Relaxed crystal structures

NdReBr (R-3m), relaxed in rev-vdW-DF2:
{"group": "R-3m", "cell": {"a": 4.14, "c": 34.054}, "sites": [["Nd", "6c", 0, 0, 0.0656], ["Re", "6c", 0, 0, 0.3397], ["Br", "6c", 0, 0, 0.212]]}

NdYC (R-3m), relaxed in rev-vdW-DF2:
{"group": "R-3m", "cell": {"a": 3.613, "c": 37.85}, "sites": [["Y", "6c", 0, 0, 0.2887], ["Nd", "6c", 0, 0, 0.1178], ["C", "6c", 0, 0, 0.4125]]}

Ba2Pt (R-3m), relaxed in rev-vdW-DF2:
{"group": "R-3m", "cell": {"a": 4.562, "c": 21.678}, "sites": [["Ba", "6c", 0, 0, 0.2568], ["Pt", "3a", 0, 0, 0]]}

BaSrPt (R-3m), relaxed in rev-vdW-DF2:
{"group": "R-3m", "cell": {"a": 4.494, "c": 41.556}, "sites": [["Sr", "6c", 0, 0, 0.3745], ["Ba", "6c", 0, 0, 0.1188], ["Pt", "6c", 0, 0, 0.255]]}

BaSrAs (R-3m), relaxed in rev-vdW-DF2:
{"group": "R-3m", "cell": {"a": 4.61, "c": 45.734}, "sites": [["Sr", "6c", 0, 0, 0.3772], ["Ba", "6c", 0, 0, 0.1172], ["As", "6c", 0, 0, 0.2548]]}

Sn2As (R-3m), relaxed in rev-vdW-DF2:
{"group": "R-3m", "cell": {"a": 4.021, "c": 33.798}, "sites": [["Sn", "6c", 0, 0, 0.2996], ["Sn", "6c", 0, 0, 0.1344], ["As", "6c", 0, 0, 0.4187]]}

Sn2Sb (R-3m), relaxed in rev-vdW-DF2:
{"group": "R-3m", "cell": {"a": 4.251, "c": 34.062}, "sites": [["Sn", "6c", 0, 0, 0.3032], ["Sn", "6c", 0, 0, 0.1381], ["Sb", "6c", 0, 0, 0.4188]]}

SnSb2 (R-3m), relaxed in rev-vdW-DF2:
{"group": "R-3m", "cell": {"a": 4.27, "c": 34.205}, "sites": [["Sn", "6c", 0, 0, 0.3016], ["Sb", "6c", 0, 0, 0.1414], ["Sb", "6c", 0, 0, 0.4156]]}

Bi2Sb (R-3m), relaxed in rev-vdW-DF2:
{"group": "R-3m", "cell": {"a": 4.39, "c": 38.443}, "sites": [["Sb", "6c", 0, 0, 0.3132], ["Bi", "6c", 0, 0, 0.1336], ["Bi", "6c", 0, 0, 0.4223]]}
